Relaxed surfaces of CuGaO2 (R-3m)

Miller indices refer to the conventional cell with roughly a = 3.0 Å, c = 17.2 Å. A slab's termination, or an adsorbate's site, needn't be the most stable one. Unless it was free, the lattice is the bulk crystal's, which may come from another functional.

A (11-20) slab (7 Cu, 7 Ga and 14 O atoms), relaxed in r2SCAN:
28
Lattice="5.1268 0 0 1.7089 5.7014 0 0 0 23.0199" pbc="T T F"
O 4.944 1.857 7.022
O 1.892 3.844 7.022
Cu 0 0 7.138
Ga 3.418 2.851 7.238
Ga 0.854 2.851 8.421
Cu 2.563 0 8.633
O 2.509 1.823 8.572
O 4.327 3.879 8.572
Cu 0 0 10.004
O 5.115 1.853 10.009
O 1.72 3.848 10.009
Ga 3.418 2.851 10.059
Cu 2.563 0 11.51
O 2.558 1.841 11.51
Ga 0.854 2.851 11.51
O 4.278 3.86 11.51
Cu 0 0 13.016
O 5.115 1.853 13.011
Ga 3.418 2.851 12.961
O 1.72 3.848 13.011
Cu 2.563 0 14.386
O 2.509 1.823 14.448
O 4.327 3.879 14.448
Ga 0.854 2.851 14.599
Ga 3.418 2.851 15.782
Cu 0 0 15.881
O 4.944 1.857 15.998
O 1.892 3.844 15.998

A (11-20) slab (11 Cu, 11 Ga and 22 O atoms), relaxed in r2SCAN with the first 20 atoms held:
44
Lattice="5.1268 0 0 1.7089 5.7014 0 0 0 28.9398" pbc="T T F"
Cu 2.563 0 11.51
O 2.563 1.847 11.51
Ga 0.854 2.851 11.51
O 4.272 3.854 11.51
Cu 0 0 12.99
O 5.127 1.847 12.99
Ga 3.418 2.851 12.99
O 1.709 3.854 12.99
Cu 2.563 0 14.47
O 2.563 1.847 14.47
Ga 0.854 2.851 14.47
O 4.272 3.854 14.47
Cu 0 0 15.95
O 5.127 1.847 15.95
Ga 3.418 2.851 15.95
O 1.709 3.854 15.95
Cu 2.563 0 17.43
O 2.563 1.847 17.43
Ga 0.854 2.851 17.43
O 4.272 3.854 17.43
O 4.944 1.857 7.022
O 1.892 3.844 7.022
Cu 0 0 7.137
Ga 3.418 2.851 7.24
Ga 0.854 2.851 8.421
Cu 2.563 0 8.634
O 2.509 1.823 8.573
O 4.327 3.879 8.573
Cu 0 0 10.001
O 5.117 1.852 10.008
O 1.719 3.849 10.008
Ga 3.418 2.851 10.062
Cu 0 0 18.939
O 5.117 1.852 18.932
Ga 3.418 2.851 18.878
O 1.719 3.849 18.932
Cu 2.563 0 20.306
O 2.509 1.823 20.367
O 4.327 3.879 20.367
Ga 0.854 2.851 20.518
Ga 3.418 2.851 21.7
Cu 0 0 21.802
O 4.944 1.857 21.918
O 1.892 3.844 21.918
